Relaxed point defects in ScBiSe3 (Pnma)

Each is one defect in a periodic cell, named by the atoms that it adds and removes. Nearby atoms may have rearranged, and its site needn't be the most stable one. Unless it was free, the lattice is the bulk crystal's, which may come from another functional.

One Se vacancy (Bi12Sc12Se35), relaxed in r2SCAN+rVV10:
59
Lattice="-9.794 -3.9776 0 -19.5881 -19.8878 0 -9.794 -7.9551 13.6045" pbc="T T T"
Sc -27.848 -22.868 0.389
Se -22.829 -18.879 0.414
Se -13.025 -10.947 0.42
Se -3.258 -2.985 0.379
Sc -18.017 -14.926 0.541
Sc -8.232 -6.952 0.539
Se -19.415 -16.975 1.598
Se -9.68 -8.954 1.589
Se -9.624 -4.898 1.602
Bi -24.87 -21.144 2.071
Bi -15.059 -12.925 2.147
Bi -5.297 -4.698 2.08
Se -16.723 -15.014 2.887
Se -16.73 -10.838 2.886
Se -21.682 -18.893 3.9
Se -11.881 -10.938 3.884
Se -11.878 -6.961 3.897
Bi -29.758 -24.859 4.715
Bi -19.974 -16.902 4.732
Bi -10.147 -8.955 4.672
Se -24.464 -20.919 5.212
Se -14.651 -12.922 5.232
Se -14.666 -8.919 5.213
Sc -32.79 -26.852 6.297
Sc -23.011 -18.91 6.274
Sc -13.2 -10.92 6.267
Se -27.786 -22.867 6.411
Se -17.993 -14.916 6.428
Se -8.179 -6.96 6.401
Se -31.072 -24.859 7.184
Se -21.294 -16.903 7.188
Se -11.467 -8.954 7.162
Sc -26.049 -20.889 7.317
Sc -16.259 -12.939 7.321
Sc -6.462 -4.951 7.31
Se -24.602 -22.869 8.393
Se -24.602 -18.9 8.377
Se -14.808 -10.93 8.37
Bi -9.499 -6.963 8.848
Bi -29.093 -22.866 8.917
Bi -19.299 -14.912 8.899
Se -27.375 -24.863 9.685
Se -27.371 -20.88 9.702
Se -17.579 -12.922 9.695
Se -22.398 -20.886 10.728
Se -22.399 -16.915 10.718
Se -12.599 -8.931 10.736
Bi -14.335 -10.934 11.45
Bi -33.918 -26.84 11.555
Bi -24.109 -18.903 11.563
Se -29.466 -26.851 12.016
Se -29.446 -22.879 12.057
Se -19.675 -14.902 12.076
Sc -30.911 -24.851 13.138
Sc -21.097 -16.924 13.115
Sc -11.315 -8.938 13.144
Se -35.901 -28.867 13.194
Se -26.118 -20.88 13.232
Se -16.315 -12.895 13.197
